Relaxed structures from a DFT study of an ordered alloy with B on 1 of 8 Ga sites in GaAs (F-43m); neutral Ga7BAs8 cell of symmetry F-43m, in shear on (111) along [11-2]

They can include metastable forms, forms that only their symmetry keeps from distorting, and reference structures, such as a clean host or a free molecule. Many lattices were held, and may come from another functional.

The crystal with its guest (Ga7BAs8), relaxed in r2SCAN with the lattice free:
{"group": "F-43m", "cell": {"a": 11.133}, "sites": [["As", "16e", 0.1148, 0.1148, 0.8852], ["As", "16e", 0.125, 0.125, 0.375], ["B", "4a", 0, 0, 0], ["Ga", "4b", 0, 0, 0.5], ["Ga", "24g", 0.0001, 0.25, 0.75]]}

The crystal with its guest (Ga7BAs8), relaxed in r2SCAN with its shear strain held at 1.4% and its other strains free:
{"group": "Cm", "cell": {"a": 13.574, "b": 7.886, "c": 7.92, "beta": 125.52}, "sites": [["As", "2a", 0.3753, 0, 0.6255], ["As", "2a", 0.3753, 0, 0.1254], ["As", "2a", 0.3851, 0.5, 0.1147], ["As", "2a", 0.3852, 0.5, 0.656], ["As", "4b", 0.1151, 0.2295, 0.1152], ["As", "4b", 0.125, 0.2499, 0.6251], ["B", "2a", 0.0002, 0, 0.0004], ["Ga", "2a", 0, 0.5, 0.9998], ["Ga", "2a", 0.4995, 0.5, 0.4994], ["Ga", "2a", 0.4998, 0, 0.4997], ["Ga", "4b", 0.2498, 0.25, 0.9995], ["Ga", "4b", 0.2499, 0.2501, 0.4998]]}

The crystal with its guest (Ga7BAs8), relaxed in r2SCAN with its shear strain held at 3.5% and its other strains free:
{"group": "Cm", "cell": {"a": 13.492, "b": 7.904, "c": 7.995, "beta": 125.98}, "sites": [["As", "2a", 0.3757, 0, 0.626], ["As", "2a", 0.3758, 0, 0.1259], ["As", "2a", 0.3852, 0.5, 0.1147], ["As", "2a", 0.3853, 0.5, 0.6564], ["As", "4b", 0.1154, 0.2294, 0.1156], ["As", "4b", 0.1251, 0.2497, 0.6253], ["B", "2a", 0.0003, 0, 0.0006], ["Ga", "2a", 0.499, 0.5, 0.4989], ["Ga", "2a", 0.4995, 0, 0.4993], ["Ga", "2a", 0.4999, 0, 0.9994], ["Ga", "4b", 0.2496, 0.2499, 0.999], ["Ga", "4b", 0.2496, 0.2501, 0.4995]]}

The crystal with its guest (Ga7BAs8), relaxed in r2SCAN with its shear strain held at 7% and its other strains free:
{"group": "Cm", "cell": {"a": 13.362, "b": 7.94, "c": 8.118, "beta": 126.8}, "sites": [["As", "2a", 0.3764, 0, 0.6273], ["As", "2a", 0.3764, 0, 0.1266], ["As", "2a", 0.3851, 0.5, 0.1143], ["As", "2a", 0.3855, 0.5, 0.6573], ["As", "4b", 0.116, 0.2291, 0.1163], ["As", "4b", 0.1251, 0.2494, 0.6254], ["B", "2a", 0.0005, 0, 0.0011], ["Ga", "2a", 0.498, 0.5, 0.4976], ["Ga", "2a", 0.499, 0, 0.4985], ["Ga", "2a", 0.4998, 0, 0.9993], ["Ga", "4b", 0.249, 0.2497, 0.9979], ["Ga", "4b", 0.2494, 0.25, 0.4993]]}

The crystal with its guest (Ga7BAs8), relaxed in r2SCAN with its shear strain held at 10.5% and its other strains free:
{"group": "Cm", "cell": {"a": 13.25, "b": 7.976, "c": 8.243, "beta": 127.74}, "sites": [["As", "2a", 0.3771, 0, 0.6281], ["As", "2a", 0.3771, 0, 0.1272], ["As", "2a", 0.3854, 0.5, 0.1143], ["As", "2a", 0.3859, 0.5, 0.658], ["As", "4b", 0.1165, 0.2288, 0.1168], ["As", "4b", 0.1253, 0.2492, 0.6256], ["B", "2a", 0.0005, 0, 0.0014], ["Ga", "2a", 0.4974, 0.5, 0.4971], ["Ga", "2a", 0.4986, 0, 0.498], ["Ga", "2a", 0.4994, 0, 0.9988], ["Ga", "4b", 0.2485, 0.2497, 0.9972], ["Ga", "4b", 0.249, 0.2501, 0.4989]]}

The crystal with its guest (Ga7BAs8), relaxed in r2SCAN with its shear strain held at 14% and its other strains free:
{"group": "Cm", "cell": {"a": 13.153, "b": 8.014, "c": 8.37, "beta": 128.73}, "sites": [["As", "2a", 0.3777, 0, 0.6289], ["As", "2a", 0.3779, 0, 0.1278], ["As", "2a", 0.3858, 0.5, 0.1143], ["As", "2a", 0.3863, 0.5, 0.6592], ["As", "4b", 0.1169, 0.2286, 0.1173], ["As", "4b", 0.1255, 0.249, 0.6258], ["B", "2a", 0.0006, 0, 0.0018], ["Ga", "2a", 0.4967, 0.5, 0.4966], ["Ga", "2a", 0.4979, 0, 0.4973], ["Ga", "2a", 0.4991, 0, 0.9983], ["Ga", "4b", 0.2481, 0.2497, 0.9965], ["Ga", "4b", 0.2485, 0.2502, 0.4984]]}

The crystal with its guest (Ga7BAs8), relaxed in r2SCAN with its shear strain held at 17.5% and its other strains free:
{"group": "Cm", "cell": {"a": 13.069, "b": 8.052, "c": 8.496, "beta": 129.81}, "sites": [["As", "2a", 0.3786, 0, 0.6297], ["As", "2a", 0.3789, 0, 0.1284], ["As", "2a", 0.3863, 0.5, 0.1143], ["As", "2a", 0.3869, 0.5, 0.6605], ["As", "4b", 0.1175, 0.2281, 0.1177], ["As", "4b", 0.1255, 0.2487, 0.6257], ["B", "2a", 0.0004, 0, 0.0019], ["Ga", "2a", 0.4955, 0.5, 0.4958], ["Ga", "2a", 0.4973, 0, 0.4966], ["Ga", "2a", 0.499, 0, 0.998], ["Ga", "4b", 0.2476, 0.2497, 0.9958], ["Ga", "4b", 0.248, 0.2503, 0.4982]]}

The crystal with its guest (Ga7BAs8), relaxed in r2SCAN with its shear strain held at 21% and its other strains free:
{"group": "Cm", "cell": {"a": 12.997, "b": 8.089, "c": 8.623, "beta": 130.93}, "sites": [["As", "2a", 0.3796, 0, 0.6309], ["As", "2a", 0.38, 0, 0.1294], ["As", "2a", 0.387, 0.5, 0.1139], ["As", "2a", 0.3876, 0.5, 0.662], ["As", "4b", 0.1181, 0.2278, 0.1181], ["As", "4b", 0.1255, 0.2484, 0.6256], ["B", "2a", 0.0001, 0, 0.0013], ["Ga", "2a", 0.4942, 0.5, 0.4944], ["Ga", "2a", 0.4967, 0, 0.4965], ["Ga", "2a", 0.4986, 0, 0.9979], ["Ga", "4b", 0.2471, 0.2497, 0.9954], ["Ga", "4b", 0.2474, 0.2503, 0.4978]]}

The crystal with its guest (Ga7BAs8), relaxed in r2SCAN with its shear strain held at 24.5% and its other strains free:
{"group": "Cm", "cell": {"a": 12.935, "b": 8.123, "c": 8.75, "beta": 132.07}, "sites": [["As", "2a", 0.3806, 0, 0.632], ["As", "2a", 0.3809, 0, 0.1302], ["As", "2a", 0.388, 0.5, 0.1135], ["As", "2a", 0.389, 0.5, 0.6642], ["As", "4b", 0.1186, 0.2277, 0.1188], ["As", "4b", 0.1257, 0.2483, 0.6257], ["B", "2a", 0.4997, 0.5, 0.0006], ["Ga", "2a", 0.4931, 0.5, 0.4928], ["Ga", "2a", 0.4956, 0, 0.4955], ["Ga", "2a", 0.498, 0, 0.9976], ["Ga", "4b", 0.2464, 0.2499, 0.995], ["Ga", "4b", 0.2468, 0.2504, 0.4973]]}

The crystal with its guest (Ga7BAs8), relaxed in r2SCAN with its shear strain held at 28% and its other strains free:
{"group": "Cm", "cell": {"a": 12.881, "b": 8.153, "c": 8.876, "beta": 133.23}, "sites": [["As", "2a", 0.3818, 0, 0.6329], ["As", "2a", 0.3818, 0, 0.1308], ["As", "2a", 0.3895, 0.5, 0.1133], ["As", "2a", 0.3907, 0.5, 0.6677], ["As", "4b", 0.1192, 0.2277, 0.1195], ["As", "4b", 0.1259, 0.2482, 0.626], ["B", "2a", 0.4991, 0.5, 0], ["Ga", "2a", 0.492, 0.5, 0.4914], ["Ga", "2a", 0.4943, 0, 0.494], ["Ga", "2a", 0.4969, 0, 0.9965], ["Ga", "4b", 0.2456, 0.2502, 0.9946], ["Ga", "4b", 0.2462, 0.2507, 0.4968]]}

The crystal with its guest (Ga7BAs8), relaxed in r2SCAN with its shear strain held at 35% and its other strains free:
{"group": "Cm", "cell": {"a": 12.771, "b": 8.205, "c": 8.952, "beta": 134.4}, "sites": [["As", "2a", 0.2188, 0, 0.3267], ["As", "2a", 0.2487, 0.5, 0.3636], ["As", "2a", 0.2514, 0, 0.8654], ["As", "2a", 0.281, 0.5, 0.8877], ["As", "4b", 0.0004, 0.2277, 0.8788], ["As", "4b", 0.4999, 0.2469, 0.3738], ["B", "2a", 0.5, 0.5, 0.002], ["Ga", "2a", 0.0005, 0.5, 0.0049], ["Ga", "2a", 0.4983, 0, 0.512], ["Ga", "2a", 0.4998, 0.5, 0.5081], ["Ga", "4b", 0.2491, 0.2497, 0.5055], ["Ga", "4b", 0.2513, 0.2505, 0.0066]]}

The crystal with its guest (Ga7BAs8), relaxed in r2SCAN with its shear strain held at 38.5% and its other strains free:
{"group": "Cm", "cell": {"a": 12.699, "b": 8.215, "c": 8.751, "beta": 133.21}, "sites": [["As", "2a", 0.2158, 0, 0.3225], ["As", "2a", 0.2486, 0.5, 0.3607], ["As", "2a", 0.2515, 0, 0.863], ["As", "2a", 0.2833, 0.5, 0.8888], ["As", "4b", 0.0003, 0.2273, 0.8768], ["As", "4b", 0.4999, 0.2461, 0.3737], ["B", "2a", 0.4997, 0.5, 0.0023], ["Ga", "2a", 0.0005, 0, 0.5105], ["Ga", "2a", 0.0006, 0.5, 0.006], ["Ga", "2a", 0.4976, 0, 0.5152], ["Ga", "4b", 0.2489, 0.2501, 0.5063], ["Ga", "4b", 0.2521, 0.2502, 0.0087]]}

The crystal with its guest (Ga7BAs8), relaxed in r2SCAN with its shear strain held at 42% and its other strains free:
{"group": "Cm", "cell": {"a": 12.644, "b": 8.213, "c": 8.561, "beta": 132.01}, "sites": [["As", "2a", 0.2132, 0, 0.318], ["As", "2a", 0.2474, 0.5, 0.3564], ["As", "2a", 0.2519, 0, 0.8612], ["As", "2a", 0.2866, 0.5, 0.89], ["As", "4b", 0.0004, 0.2273, 0.874], ["As", "4b", 0.4998, 0.2455, 0.374], ["B", "2a", 0.4999, 0.5, 0.0026], ["Ga", "2a", 0.0003, 0, 0.5138], ["Ga", "2a", 0.0004, 0.5, 0.0067], ["Ga", "2a", 0.4969, 0, 0.5191], ["Ga", "4b", 0.2483, 0.2503, 0.5069], ["Ga", "4b", 0.2531, 0.2505, 0.0112]]}

The crystal with its guest (Ga7BAs8), relaxed in r2SCAN with its shear strain held at 31.5% and its other strains free:
{"group": "Cm", "cell": {"a": 12.831, "b": 8.183, "c": 8.999, "beta": 134.41}, "sites": [["As", "2a", 0.3836, 0, 0.1323], ["As", "2a", 0.3836, 0, 0.6351], ["As", "2a", 0.3903, 0.5, 0.1117], ["As", "2a", 0.392, 0.5, 0.6707], ["As", "4b", 0.1203, 0.2276, 0.1206], ["As", "4b", 0.126, 0.2476, 0.626], ["B", "2a", 0.4985, 0.5, 0.999], ["Ga", "2a", 0.4894, 0.5, 0.4878], ["Ga", "2a", 0.4932, 0, 0.493], ["Ga", "2a", 0.4965, 0, 0.9965], ["Ga", "4b", 0.2446, 0.2501, 0.9938], ["Ga", "4b", 0.2456, 0.2508, 0.4965]]}

The crystal with its guest (Ga7BAs8), relaxed in PBEsol with the lattice free:
{"group": "F-43m", "cell": {"a": 11.109}, "sites": [["As", "16e", 0.1141, 0.1141, 0.1141], ["As", "16e", 0.125, 0.125, 0.625], ["B", "4a", 0, 0, 0], ["Ga", "4b", 0, 0, 0.5], ["Ga", "24g", 0.0004, 0.25, 0.25]]}

The crystal with its guest (Ga7BAs8), relaxed in PBEsol with its shear strain held at 1.4% and its other strains free:
{"group": "Cm", "cell": {"a": 13.545, "b": 7.868, "c": 7.903, "beta": 125.53}, "sites": [["As", "2a", 0.3752, 0, 0.6254], ["As", "2a", 0.3753, 0, 0.1253], ["As", "2a", 0.3859, 0.5, 0.1142], ["As", "2a", 0.3859, 0.5, 0.658], ["As", "4b", 0.1144, 0.2282, 0.1145], ["As", "4b", 0.125, 0.2499, 0.6251], ["B", "2a", 0.0001, 0, 0.0003], ["Ga", "2a", 0.0003, 0.5, 0.0001], ["Ga", "2a", 0.4992, 0.5, 0.4992], ["Ga", "2a", 0.4998, 0, 0.4997], ["Ga", "4b", 0.2498, 0.2503, 0.9999], ["Ga", "4b", 0.2499, 0.2504, 0.4994]]}

The crystal with its guest (Ga7BAs8), relaxed in PBEsol with its shear strain held at 3.5% and its other strains free:
{"group": "Cm", "cell": {"a": 13.46, "b": 7.89, "c": 7.976, "beta": 125.97}, "sites": [["As", "2a", 0.3757, 0, 0.6261], ["As", "2a", 0.3758, 0, 0.1259], ["As", "2a", 0.3858, 0.5, 0.1141], ["As", "2a", 0.386, 0.5, 0.6586], ["As", "4b", 0.1148, 0.2281, 0.115], ["As", "4b", 0.125, 0.2496, 0.6253], ["B", "2a", 0.0002, 0, 0.0005], ["Ga", "2a", 0.0003, 0.5, 0.9998], ["Ga", "2a", 0.4986, 0.5, 0.4985], ["Ga", "2a", 0.4996, 0, 0.4992], ["Ga", "4b", 0.2496, 0.2502, 0.9992], ["Ga", "4b", 0.2497, 0.2504, 0.4992]]}

The crystal with its guest (Ga7BAs8), relaxed in PBEsol with its shear strain held at 7% and its other strains free:
{"group": "Cm", "cell": {"a": 13.331, "b": 7.925, "c": 8.098, "beta": 126.82}, "sites": [["As", "2a", 0.3764, 0, 0.6273], ["As", "2a", 0.3765, 0, 0.1265], ["As", "2a", 0.386, 0.5, 0.1139], ["As", "2a", 0.3863, 0.5, 0.6596], ["As", "4b", 0.1154, 0.2279, 0.1157], ["As", "4b", 0.1251, 0.2493, 0.6254], ["B", "2a", 0.0003, 0, 0.0008], ["Ga", "2a", 0.0002, 0.5, 0.9995], ["Ga", "2a", 0.4976, 0.5, 0.4975], ["Ga", "2a", 0.499, 0, 0.4984], ["Ga", "4b", 0.2491, 0.2501, 0.9982], ["Ga", "4b", 0.2493, 0.2504, 0.4989]]}

The crystal with its guest (Ga7BAs8), relaxed in PBEsol with its shear strain held at 10.5% and its other strains free:
{"group": "Cm", "cell": {"a": 13.219, "b": 7.962, "c": 8.223, "beta": 127.75}, "sites": [["As", "2a", 0.377, 0, 0.6283], ["As", "2a", 0.3772, 0, 0.1271], ["As", "2a", 0.3863, 0.5, 0.1139], ["As", "2a", 0.3869, 0.5, 0.6608], ["As", "4b", 0.1159, 0.2276, 0.1162], ["As", "4b", 0.1252, 0.2491, 0.6256], ["B", "2a", 0.0003, 0, 0.0011], ["Ga", "2a", 0.4968, 0.5, 0.4967], ["Ga", "2a", 0.4983, 0, 0.4977], ["Ga", "2a", 0.5, 0, 0.9992], ["Ga", "4b", 0.2486, 0.2501, 0.9975], ["Ga", "4b", 0.2489, 0.2505, 0.4985]]}

The crystal with its guest (Ga7BAs8), relaxed in PBEsol with its shear strain held at 14% and its other strains free:
{"group": "Cm", "cell": {"a": 13.117, "b": 8.001, "c": 8.346, "beta": 128.77}, "sites": [["As", "2a", 0.3778, 0, 0.6291], ["As", "2a", 0.378, 0, 0.1278], ["As", "2a", 0.3868, 0.5, 0.114], ["As", "2a", 0.3875, 0.5, 0.662], ["As", "4b", 0.1163, 0.2274, 0.1165], ["As", "4b", 0.1254, 0.249, 0.6257], ["B", "2a", 0.0003, 0, 0.0012], ["Ga", "2a", 0.496, 0.5, 0.4959], ["Ga", "2a", 0.4978, 0, 0.4973], ["Ga", "2a", 0.4995, 0, 0.9988], ["Ga", "4b", 0.248, 0.2501, 0.9968], ["Ga", "4b", 0.2484, 0.2507, 0.498]]}

The crystal with its guest (Ga7BAs8), relaxed in PBEsol with its shear strain held at 17.5% and its other strains free:
{"group": "Cm", "cell": {"a": 13.029, "b": 8.04, "c": 8.47, "beta": 129.84}, "sites": [["As", "2a", 0.3786, 0, 0.63], ["As", "2a", 0.3789, 0, 0.1288], ["As", "2a", 0.3876, 0.5, 0.1138], ["As", "2a", 0.3885, 0.5, 0.6637], ["As", "4b", 0.1166, 0.2271, 0.1169], ["As", "4b", 0.1256, 0.2486, 0.6258], ["B", "2a", 0.5, 0.5, 0.001], ["Ga", "2a", 0.4948, 0.5, 0.4946], ["Ga", "2a", 0.4973, 0, 0.4969], ["Ga", "2a", 0.499, 0, 0.9984], ["Ga", "4b", 0.2475, 0.2502, 0.9962], ["Ga", "4b", 0.2479, 0.2509, 0.4975]]}

The crystal with its guest (Ga7BAs8), relaxed in PBEsol with its shear strain held at 21% and its other strains free:
{"group": "Cm", "cell": {"a": 12.949, "b": 8.076, "c": 8.592, "beta": 130.95}, "sites": [["As", "2a", 0.3796, 0, 0.6311], ["As", "2a", 0.3798, 0, 0.1295], ["As", "2a", 0.3886, 0.5, 0.1136], ["As", "2a", 0.3898, 0.5, 0.6661], ["As", "4b", 0.1171, 0.2269, 0.1174], ["As", "4b", 0.1258, 0.2483, 0.6259], ["B", "2a", 0.4996, 0.5, 0.0005], ["Ga", "2a", 0.4934, 0.5, 0.4929], ["Ga", "2a", 0.4965, 0, 0.4962], ["Ga", "2a", 0.4984, 0, 0.998], ["Ga", "4b", 0.2468, 0.2504, 0.9957], ["Ga", "4b", 0.2474, 0.2511, 0.4971]]}

The crystal with its guest (Ga7BAs8), relaxed in PBEsol with its shear strain held at 28% and its other strains free:
{"group": "Cm", "cell": {"a": 12.814, "b": 8.14, "c": 8.833, "beta": 133.27}, "sites": [["As", "2a", 0.3822, 0, 0.1313], ["As", "2a", 0.3824, 0, 0.6338], ["As", "2a", 0.3914, 0.5, 0.1129], ["As", "2a", 0.3929, 0.5, 0.6722], ["As", "4b", 0.1185, 0.2266, 0.1188], ["As", "4b", 0.1263, 0.2475, 0.6264], ["B", "2a", 0.4987, 0.5, 0.9993], ["Ga", "2a", 0.4891, 0.5, 0.4881], ["Ga", "2a", 0.4944, 0, 0.4941], ["Ga", "2a", 0.497, 0, 0.9968], ["Ga", "4b", 0.2451, 0.251, 0.9948], ["Ga", "4b", 0.246, 0.2515, 0.4958]]}

The crystal with its guest (Ga7BAs8), relaxed in PBEsol with its shear strain held at 31.5% and its other strains free:
{"group": "Cm", "cell": {"a": 12.761, "b": 8.165, "c": 8.954, "beta": 134.45}, "sites": [["As", "2a", 0.3843, 0, 0.134], ["As", "2a", 0.3845, 0, 0.6354], ["As", "2a", 0.3927, 0.5, 0.1118], ["As", "2a", 0.3942, 0.5, 0.6748], ["As", "4b", 0.1193, 0.2266, 0.1196], ["As", "4b", 0.127, 0.2465, 0.627], ["B", "2a", 0.498, 0.5, 0.9982], ["Ga", "2a", 0.4857, 0.5, 0.4843], ["Ga", "2a", 0.494, 0, 0.4941], ["Ga", "2a", 0.4958, 0, 0.9959], ["Ga", "4b", 0.2442, 0.2508, 0.9941], ["Ga", "4b", 0.2449, 0.2513, 0.495]]}

The crystal with its guest (Ga7BAs8), relaxed in PBEsol with its shear strain held at 24.5% and its other strains free:
{"group": "Cm", "cell": {"a": 12.878, "b": 8.109, "c": 8.713, "beta": 132.1}, "sites": [["As", "2a", 0.3806, 0, 0.6321], ["As", "2a", 0.3814, 0, 0.1308], ["As", "2a", 0.3898, 0.5, 0.1132], ["As", "2a", 0.3913, 0.5, 0.669], ["As", "4b", 0.1177, 0.2266, 0.1179], ["As", "4b", 0.126, 0.2479, 0.6261], ["B", "2a", 0.4992, 0.5, 0.0001], ["Ga", "2a", 0.4914, 0.5, 0.4906], ["Ga", "2a", 0.4955, 0, 0.4954], ["Ga", "2a", 0.4979, 0, 0.9974], ["Ga", "4b", 0.2462, 0.2505, 0.9954], ["Ga", "4b", 0.2466, 0.2515, 0.4963]]}

The crystal with its guest (Ga7BAs8), relaxed in RPBE with the lattice free:
{"group": "F-43m", "cell": {"a": 11.381}, "sites": [["As", "16e", 0.1251, 0.1251, 0.1251], ["As", "16e", 0.136, 0.136, 0.636], ["B", "4d", 0.25, 0.25, 0.75], ["Ga", "4c", 0.25, 0.25, 0.25], ["Ga", "24f", 0, 0, 0.2498]]}

The crystal with its guest (Ga7BAs8), relaxed in RPBE with its shear strain held at 1.4% and its other strains free:
{"group": "Cm", "cell": {"a": 13.876, "b": 8.059, "c": 8.096, "beta": 125.52}, "sites": [["As", "2a", 0.3753, 0, 0.6253], ["As", "2a", 0.3753, 0, 0.1256], ["As", "2a", 0.386, 0.5, 0.114], ["As", "2a", 0.386, 0.5, 0.6583], ["As", "4b", 0.1142, 0.2279, 0.1143], ["As", "4b", 0.125, 0.25, 0.6251], ["B", "2a", 0.0001, 0, 0.0003], ["Ga", "2a", 0.4997, 0, 0.9996], ["Ga", "2a", 0.4998, 0, 0.4997], ["Ga", "2a", 0.4998, 0.5, 0.4998], ["Ga", "4b", 0.2498, 0.2498, 0.9994], ["Ga", "4b", 0.2499, 0.2499, 0.5]]}

The crystal with its guest (Ga7BAs8), relaxed in RPBE with its shear strain held at 3.5% and its other strains free:
{"group": "Cm", "cell": {"a": 13.789, "b": 8.079, "c": 8.172, "beta": 125.96}, "sites": [["As", "2a", 0.3756, 0, 0.626], ["As", "2a", 0.3757, 0, 0.126], ["As", "2a", 0.386, 0.5, 0.1138], ["As", "2a", 0.3861, 0.5, 0.6587], ["As", "4b", 0.1145, 0.2277, 0.1147], ["As", "4b", 0.125, 0.2499, 0.6252], ["B", "2a", 0.0003, 0, 0.0006], ["Ga", "2a", 0.4994, 0.5, 0.4992], ["Ga", "2a", 0.4996, 0, 0.4993], ["Ga", "2a", 0.4996, 0, 0.9993], ["Ga", "4b", 0.2496, 0.2497, 0.9988], ["Ga", "4b", 0.2497, 0.2499, 0.4998]]}

The crystal with its guest (Ga7BAs8), relaxed in RPBE with its shear strain held at 7% and its other strains free:
{"group": "Cm", "cell": {"a": 13.659, "b": 8.114, "c": 8.299, "beta": 126.78}, "sites": [["As", "2a", 0.3763, 0, 0.627], ["As", "2a", 0.3763, 0, 0.1266], ["As", "2a", 0.386, 0.5, 0.1136], ["As", "2a", 0.3863, 0.5, 0.6595], ["As", "4b", 0.1151, 0.2275, 0.1153], ["As", "4b", 0.1252, 0.2496, 0.6255], ["B", "2a", 0.0003, 0, 0.0009], ["Ga", "2a", 0.4987, 0.5, 0.4985], ["Ga", "2a", 0.4991, 0, 0.4986], ["Ga", "2a", 0.4995, 0, 0.9989], ["Ga", "4b", 0.2491, 0.2497, 0.9979], ["Ga", "4b", 0.2494, 0.2499, 0.4994]]}

The crystal with its guest (Ga7BAs8), relaxed in RPBE with its shear strain held at 10.5% and its other strains free:
{"group": "Cm", "cell": {"a": 13.55, "b": 8.15, "c": 8.431, "beta": 127.7}, "sites": [["As", "2a", 0.377, 0, 0.6279], ["As", "2a", 0.377, 0, 0.1271], ["As", "2a", 0.3862, 0.5, 0.1134], ["As", "2a", 0.3867, 0.5, 0.6606], ["As", "4b", 0.1156, 0.2271, 0.1159], ["As", "4b", 0.1253, 0.2495, 0.6256], ["B", "2a", 0.0004, 0, 0.0013], ["Ga", "2a", 0.498, 0.5, 0.4978], ["Ga", "2a", 0.4984, 0, 0.4978], ["Ga", "2a", 0.4992, 0, 0.9985], ["Ga", "4b", 0.2486, 0.2497, 0.9971], ["Ga", "4b", 0.2491, 0.2501, 0.4992]]}

The crystal with its guest (Ga7BAs8), relaxed in RPBE with its shear strain held at 14% and its other strains free:
{"group": "Cm", "cell": {"a": 13.453, "b": 8.185, "c": 8.562, "beta": 128.71}, "sites": [["As", "2a", 0.3776, 0, 0.6287], ["As", "2a", 0.3777, 0, 0.1276], ["As", "2a", 0.3866, 0.5, 0.1133], ["As", "2a", 0.3872, 0.5, 0.6617], ["As", "4b", 0.116, 0.2268, 0.1163], ["As", "4b", 0.1254, 0.2493, 0.6257], ["B", "2a", 0.0005, 0, 0.0016], ["Ga", "2a", 0.4973, 0.5, 0.4972], ["Ga", "2a", 0.4977, 0, 0.4971], ["Ga", "2a", 0.4989, 0, 0.9982], ["Ga", "4b", 0.2482, 0.2498, 0.9965], ["Ga", "4b", 0.2486, 0.2502, 0.4987]]}

The crystal with its guest (Ga7BAs8), relaxed in RPBE with its shear strain held at 17.5% and its other strains free:
{"group": "Cm", "cell": {"a": 13.369, "b": 8.221, "c": 8.693, "beta": 129.77}, "sites": [["As", "2a", 0.3784, 0, 0.6295], ["As", "2a", 0.3785, 0, 0.1282], ["As", "2a", 0.3873, 0.5, 0.1132], ["As", "2a", 0.3879, 0.5, 0.6632], ["As", "4b", 0.1164, 0.2264, 0.1166], ["As", "4b", 0.1256, 0.2491, 0.6258], ["B", "2a", 0.0004, 0, 0.0017], ["Ga", "2a", 0.4965, 0.5, 0.4966], ["Ga", "2a", 0.4971, 0, 0.4965], ["Ga", "2a", 0.4984, 0, 0.9977], ["Ga", "4b", 0.2477, 0.2499, 0.9959], ["Ga", "4b", 0.2481, 0.2504, 0.4983]]}

The crystal with its guest (Ga7BAs8), relaxed in RPBE with its shear strain held at 21% and its other strains free:
{"group": "Cm", "cell": {"a": 13.297, "b": 8.256, "c": 8.824, "beta": 130.88}, "sites": [["As", "2a", 0.3792, 0, 0.6304], ["As", "2a", 0.3793, 0, 0.1289], ["As", "2a", 0.3883, 0.5, 0.113], ["As", "2a", 0.3888, 0.5, 0.6652], ["As", "4b", 0.1169, 0.2261, 0.117], ["As", "4b", 0.1258, 0.249, 0.6259], ["B", "2a", 0.4999, 0.5, 0.0012], ["Ga", "2a", 0.4956, 0.5, 0.4959], ["Ga", "2a", 0.4963, 0, 0.4958], ["Ga", "2a", 0.4978, 0, 0.9973], ["Ga", "4b", 0.2472, 0.2501, 0.9955], ["Ga", "4b", 0.2476, 0.2505, 0.4978]]}

The crystal with its guest (Ga7BAs8), relaxed in RPBE with its shear strain held at 24.5% and its other strains free:
{"group": "Cm", "cell": {"a": 13.238, "b": 8.29, "c": 8.956, "beta": 132.03}, "sites": [["As", "2a", 0.3801, 0, 0.6315], ["As", "2a", 0.3802, 0, 0.1296], ["As", "2a", 0.3896, 0.5, 0.1125], ["As", "2a", 0.3901, 0.5, 0.668], ["As", "4b", 0.1174, 0.226, 0.1175], ["As", "4b", 0.126, 0.2489, 0.626], ["B", "2a", 0.4994, 0.5, 0.0002], ["Ga", "2a", 0.4946, 0.5, 0.4949], ["Ga", "2a", 0.4951, 0, 0.4947], ["Ga", "2a", 0.4971, 0, 0.9969], ["Ga", "4b", 0.2466, 0.2504, 0.9951], ["Ga", "4b", 0.2469, 0.2507, 0.4972]]}

The crystal with its guest (Ga7BAs8), relaxed in RPBE with its shear strain held at 31.5% and its other strains free:
{"group": "Cm", "cell": {"a": 13.144, "b": 8.35, "c": 9.215, "beta": 134.39}, "sites": [["As", "2a", 0.3825, 0, 0.131], ["As", "2a", 0.3827, 0, 0.6342], ["As", "2a", 0.3927, 0.5, 0.1108], ["As", "2a", 0.394, 0.5, 0.6763], ["As", "4b", 0.1191, 0.2256, 0.1194], ["As", "4b", 0.1261, 0.2488, 0.6261], ["B", "2a", 0.4979, 0.5, 0.9983], ["Ga", "2a", 0.4911, 0, 0.4908], ["Ga", "2a", 0.4919, 0.5, 0.4907], ["Ga", "2a", 0.4957, 0, 0.9956], ["Ga", "4b", 0.245, 0.251, 0.9941], ["Ga", "4b", 0.2456, 0.2514, 0.4965]]}

The crystal with its guest (Ga7BAs8), relaxed in RPBE with its shear strain held at 35% and its other strains free:
{"group": "Cm", "cell": {"a": 13.232, "b": 8.241, "c": 9.331, "beta": 134.46}, "sites": [["As", "2a", 0.2005, 0, 0.2743], ["As", "2a", 0.2432, 0.5, 0.3522], ["As", "2a", 0.2517, 0, 0.8659], ["As", "2a", 0.2994, 0.5, 0.9393], ["As", "4b", 0.4853, 0.2751, 0.8591], ["As", "4b", 0.4997, 0.2443, 0.3818], ["B", "2a", 0.4867, 0.5, 0.9916], ["Ga", "2a", 0.0012, 0, 0.5196], ["Ga", "2a", 0.0815, 0.5, 0.5797], ["Ga", "2a", 0.4965, 0, 0.996], ["Ga", "4b", 0.2368, 0.2386, 0.4773], ["Ga", "4b", 0.2478, 0.2342, 0.0225]]}

The crystal with its guest (Ga7BAs8), relaxed in RPBE with its shear strain held at 28% and its other strains free:
{"group": "Cm", "cell": {"a": 13.186, "b": 8.32, "c": 9.086, "beta": 133.19}, "sites": [["As", "2a", 0.3812, 0, 0.6327], ["As", "2a", 0.3818, 0, 0.1307], ["As", "2a", 0.3907, 0.5, 0.1114], ["As", "2a", 0.392, 0.5, 0.6717], ["As", "4b", 0.1181, 0.2257, 0.1183], ["As", "4b", 0.126, 0.2488, 0.6261], ["B", "2a", 0.4986, 0.5, 0.9994], ["Ga", "2a", 0.4934, 0, 0.4932], ["Ga", "2a", 0.4934, 0.5, 0.4925], ["Ga", "2a", 0.4966, 0, 0.9962], ["Ga", "4b", 0.2458, 0.2504, 0.9947], ["Ga", "4b", 0.2463, 0.2512, 0.4969]]}
